Relaxed structures: Fm-3m NaCl(100) on Fm-3m SrSe(100)

5 cells of NaCl(100) on 4 of SrSe(100), with [031] along [011]; the film is strained by +0.7% and +0.7% in the plane and +0.0% along its normal. The learned potential PET-MAD placed the film on the substrate, for up to three pairs of terminations. DFT then relaxed up to 6 Å on each side of the interface, with the rest of the substrate held and the rest of the film rigid, and the same atoms of each slab alone.

The interface (35 Cl, 35 Na, 24 Se and 24 Sr atoms), relaxed in r2SCAN+rVV10:
118
Lattice="8.8405 0 0 0 8.8405 0 0 0 50.4" pbc="T T F"
Se 0.001 0.004 7.428
Se 4.421 0.004 7.428
Se 0.001 4.425 7.428
Se 4.421 4.425 7.428
Sr 2.212 2.214 7.51
Sr 6.632 2.214 7.51
Sr 2.212 6.634 7.51
Sr 6.632 6.634 7.51
Sr 0.005 0.005 10.548
Sr 4.425 0.005 10.548
Sr 0.005 4.425 10.548
Sr 4.425 4.425 10.548
Se 2.211 2.214 10.573
Se 6.631 2.214 10.573
Se 2.211 6.634 10.573
Se 6.631 6.634 10.573
Se 0 0 13.684
Se 4.42 0 13.684
Sr 2.21 2.21 13.684
Sr 6.63 2.21 13.684
Se 0 4.42 13.684
Se 4.42 4.42 13.684
Sr 2.21 6.63 13.684
Sr 6.63 6.63 13.684
Sr 0 0 16.809
Sr 4.42 0 16.809
Se 2.21 2.21 16.809
Se 6.63 2.21 16.809
Sr 0 4.42 16.809
Sr 4.42 4.42 16.809
Se 2.21 6.63 16.809
Se 6.63 6.63 16.809
Sr 2.211 2.206 19.945
Sr 6.63 2.208 19.932
Se 0.006 4.42 19.923
Se 4.419 4.423 19.921
Sr 2.212 6.628 19.926
Sr 6.63 6.629 19.945
Se 0.002 8.833 19.922
Se 4.416 8.837 19.92
Sr 4.367 0.03 23.007
Se 6.625 2.213 23.006
Sr 0.059 4.383 23.005
Sr 4.455 4.473 23.006
Se 2.215 6.623 23.031
Sr 8.808 8.781 23.007
Se 2.207 2.198 23.072
Se 6.632 6.634 23.073
Na 2.273 6.59 26.026
Cl 3.408 0.259 26.144
Cl 1.158 4.09 26.169
Cl 4.785 5.46 26.16
Cl 8.615 7.71 26.155
Na 6.006 8.287 26.33
Na 0.6 1.469 26.35
Na 4.061 2.852 26.359
Na 7.393 4.835 26.38
Cl 6.735 2.143 26.55
Na 3.22 0.341 29.041
Na 1.363 3.989 29.036
Na 4.882 5.658 29.044
Cl 2.288 6.588 28.996
Na 8.529 7.515 29.033
Cl 0.596 1.31 29.074
Cl 3.997 3.016 29.072
Cl 7.559 4.881 29.082
Cl 5.852 8.283 29.065
Na 6.718 2.156 29.16
Cl 3.175 0.395 31.844
Na 0.522 1.279 31.844
Cl 6.711 2.163 31.844
Na 4.059 3.047 31.844
Cl 1.406 3.932 31.844
Na 7.595 4.816 31.844
Cl 4.943 5.7 31.844
Na 2.29 6.584 31.844
Cl 8.479 7.468 31.844
Na 5.827 8.352 31.844
Na 3.175 0.395 34.619
Cl 0.522 1.279 34.619
Na 6.711 2.163 34.619
Cl 4.059 3.047 34.619
Na 1.406 3.932 34.619
Cl 7.595 4.816 34.619
Na 4.943 5.7 34.619
Cl 2.29 6.584 34.619
Na 8.479 7.468 34.619
Cl 5.827 8.352 34.619
Cl 3.175 0.395 37.393
Na 0.522 1.279 37.393
Cl 6.711 2.163 37.393
Na 4.059 3.047 37.393
Cl 1.406 3.932 37.393
Na 7.595 4.816 37.393
Cl 4.943 5.7 37.393
Na 2.29 6.584 37.393
Cl 8.479 7.468 37.393
Na 5.827 8.352 37.393
Na 3.187 0.401 40.186
Cl 0.524 1.279 40.156
Na 6.723 2.169 40.186
Cl 4.061 3.047 40.156
Na 1.419 3.937 40.186
Cl 7.597 4.815 40.156
Na 4.955 5.705 40.186
Cl 2.292 6.583 40.156
Na 8.492 7.473 40.186
Cl 5.829 8.351 40.156
Na 0.528 1.279 42.888
Na 4.064 3.047 42.888
Na 7.6 4.815 42.888
Na 2.296 6.583 42.888
Na 5.832 8.352 42.888
Cl 3.178 0.393 42.994
Cl 6.715 2.161 42.994
Cl 1.41 3.929 42.994
Cl 4.946 5.698 42.994
Cl 8.483 7.466 42.994

The strained slab of Fm-3m NaCl(100) alone (35 Cl and 35 Na atoms), relaxed in r2SCAN+rVV10:
70
Lattice="8.8405 0 0 0 8.8405 0 0 0 30.24" pbc="T T F"
Cl 3.174 0.39 6.748
Cl 6.711 2.16 6.747
Cl 8.477 7.462 6.749
Cl 1.406 3.928 6.751
Cl 4.943 5.691 6.752
Na 0.524 1.274 6.854
Na 4.06 3.043 6.852
Na 7.593 4.812 6.856
Na 2.29 6.579 6.855
Na 5.829 8.346 6.858
Na 3.177 0.396 9.545
Na 6.719 2.157 9.548
Na 4.944 5.693 9.548
Na 8.481 7.461 9.546
Cl 0.522 1.276 9.581
Cl 4.058 3.037 9.583
Na 1.41 3.926 9.55
Cl 7.593 4.809 9.583
Cl 2.291 6.58 9.582
Cl 5.828 8.345 9.582
Cl 3.173 0.393 12.344
Na 0.52 1.277 12.344
Cl 6.709 2.161 12.344
Na 4.057 3.045 12.344
Cl 1.405 3.929 12.344
Na 7.593 4.813 12.344
Cl 4.941 5.697 12.344
Na 2.288 6.581 12.344
Cl 8.477 7.465 12.344
Na 5.825 8.35 12.344
Na 3.173 0.393 15.119
Cl 0.52 1.277 15.119
Na 6.709 2.161 15.119
Cl 4.057 3.045 15.119
Na 1.405 3.929 15.119
Cl 7.593 4.813 15.119
Na 4.941 5.697 15.119
Cl 2.288 6.581 15.119
Na 8.477 7.465 15.119
Cl 5.825 8.35 15.119
Cl 3.173 0.393 17.893
Na 0.52 1.277 17.893
Cl 6.709 2.161 17.893
Na 4.057 3.045 17.893
Cl 1.405 3.929 17.893
Na 7.593 4.813 17.893
Cl 4.941 5.697 17.893
Na 2.288 6.581 17.893
Cl 8.477 7.465 17.893
Na 5.825 8.35 17.893
Na 3.185 0.399 20.686
Cl 0.522 1.276 20.656
Na 6.722 2.167 20.686
Cl 4.059 3.044 20.656
Na 1.417 3.935 20.686
Cl 7.595 4.812 20.656
Na 4.954 5.703 20.686
Cl 2.291 6.581 20.656
Na 8.49 7.471 20.686
Cl 5.827 8.349 20.656
Na 0.526 1.277 23.388
Na 4.062 3.045 23.388
Na 7.598 4.813 23.388
Na 2.294 6.581 23.388
Na 5.83 8.349 23.388
Cl 3.176 0.391 23.494
Cl 6.713 2.159 23.494
Cl 1.408 3.927 23.494
Cl 4.945 5.695 23.494
Cl 8.481 7.463 23.494
